Relaxed surfaces of SiO2 (Pm-3m)

Miller indices refer to the conventional cell with roughly a = 11.9 Å. A slab's termination, or an adsorbate's site, needn't be the most stable one. Unless it was free, the lattice is the bulk crystal's, which may come from another functional.

A (111) slab (96 O and 48 Si atoms), relaxed in r2SCAN:
144
Lattice="16.8424 0 0 8.4212 14.586 0 0 0 26.7536" pbc="T T F"
O 2.584 1.492 7.563
O 14.259 1.492 7.563
O 16.842 1.977 7.579
O 15.167 4.13 7.633
O 18.518 4.13 7.633
O 11.16 11.07 7.633
O 22.524 11.07 7.633
O 8.421 11.603 7.563
O 10.133 13.597 7.579
O 23.551 13.597 7.579
O 12.836 13.972 7.633
O 20.849 13.972 7.633
Si 15.386 2.538 8.033
Si 18.299 2.538 8.033
Si 9.891 12.055 8.033
Si 23.794 12.055 8.033
Si 11.348 14.578 8.033
Si 22.337 14.578 8.033
Si 15.384 4.527 9.235
Si 18.301 4.527 9.235
Si 11.613 11.06 9.235
Si 22.072 11.06 9.235
Si 13.071 13.585 9.235
Si 20.614 13.585 9.235
O 16.842 5.191 9.514
O 12.917 11.991 9.514
O 20.768 11.991 9.514
O 15.348 2.922 9.646
O 18.337 2.922 9.646
O 10.204 11.831 9.646
O 23.48 11.831 9.646
O 11.699 14.419 9.646
O 21.986 14.419 9.646
O 14.251 5.437 9.886
O 19.434 5.437 9.886
O 11.834 9.623 9.886
O 21.851 9.623 9.886
O 14.425 14.112 9.886
O 19.259 14.112 9.886
O 13.135 7.583 10.829
O 20.55 7.583 10.829
O 16.842 14.005 10.829
Si 13.684 6.124 11.224
Si 20.001 6.124 11.224
Si 12.145 8.789 11.224
Si 21.54 8.789 11.224
Si 15.304 14.259 11.224
Si 18.381 14.259 11.224
O 6.704 1.159 11.82
O 10.139 1.159 11.82
O 4.356 5.226 11.82
O 12.487 5.226 11.82
O 6.073 8.201 11.82
O 10.769 8.201 11.82
O 14.866 6.257 12.318
O 18.818 6.257 12.318
O 12.852 9.746 12.318
O 20.833 9.746 12.318
O 14.828 13.169 12.318
O 18.857 13.169 12.318
O 5.961 3.442 12.825
O 10.881 3.442 12.825
O 8.421 7.702 12.825
Si 6.874 2.156 13.075
Si 9.968 2.156 13.075
Si 5.304 4.875 13.075
Si 11.538 4.875 13.075
Si 6.852 7.555 13.075
Si 9.991 7.555 13.075
O 8.421 2.601 13.21
O 6.463 5.993 13.21
O 10.379 5.993 13.21
O 14.884 8.593 13.544
O 18.801 8.593 13.544
O 16.842 11.985 13.544
Si 15.273 7.031 13.678
Si 18.412 7.031 13.678
Si 13.726 9.711 13.678
Si 19.959 9.711 13.678
Si 15.295 12.43 13.678
Si 18.39 12.43 13.678
O 16.842 6.884 13.929
O 14.383 11.144 13.929
O 19.302 11.144 13.929
O 6.406 1.417 14.436
O 10.436 1.417 14.436
O 4.43 4.84 14.436
O 12.412 4.84 14.436
O 6.445 8.329 14.436
O 10.397 8.329 14.436
O 14.494 6.385 14.934
O 19.19 6.385 14.934
O 12.777 9.36 14.934
O 20.908 9.36 14.934
O 15.125 13.427 14.934
O 18.56 13.427 14.934
Si 6.882 0.327 15.529
Si 9.96 0.327 15.529
Si 3.724 5.797 15.529
Si 13.118 5.797 15.529
Si 5.263 8.462 15.529
Si 11.579 8.462 15.529
O 8.421 0.581 15.924
O 4.713 7.003 15.924
O 12.129 7.003 15.924
O 6.004 0.474 16.867
O 10.838 0.474 16.867
O 3.413 4.963 16.867
O 13.43 4.963 16.867
O 5.83 9.149 16.867
O 11.013 9.149 16.867
O 3.278 0.167 17.107
O 13.565 0.167 17.107
O 1.783 2.755 17.107
O 15.059 2.755 17.107
O 6.927 11.664 17.107
O 9.916 11.664 17.107
O 4.495 2.595 17.239
O 12.347 2.595 17.239
O 8.421 9.395 17.239
Si 4.65 1.001 17.519
Si 12.193 1.001 17.519
Si 3.191 3.526 17.519
Si 13.651 3.526 17.519
Si 6.963 10.059 17.519
Si 9.88 10.059 17.519
Si 2.926 0.008 18.721
Si 13.916 0.008 18.721
Si 1.47 2.53 18.721
Si 15.372 2.53 18.721
Si 6.965 12.048 18.721
Si 9.878 12.048 18.721
O 4.415 0.614 19.121
O 12.428 0.614 19.121
O 2.739 3.516 19.121
O 14.103 3.516 19.121
O 6.746 10.456 19.121
O 10.097 10.456 19.121
O 1.712 0.989 19.174
O 15.13 0.989 19.174
O 16.842 2.983 19.191
O 8.421 12.609 19.174
O 11.005 13.094 19.191
O 22.68 13.094 19.191
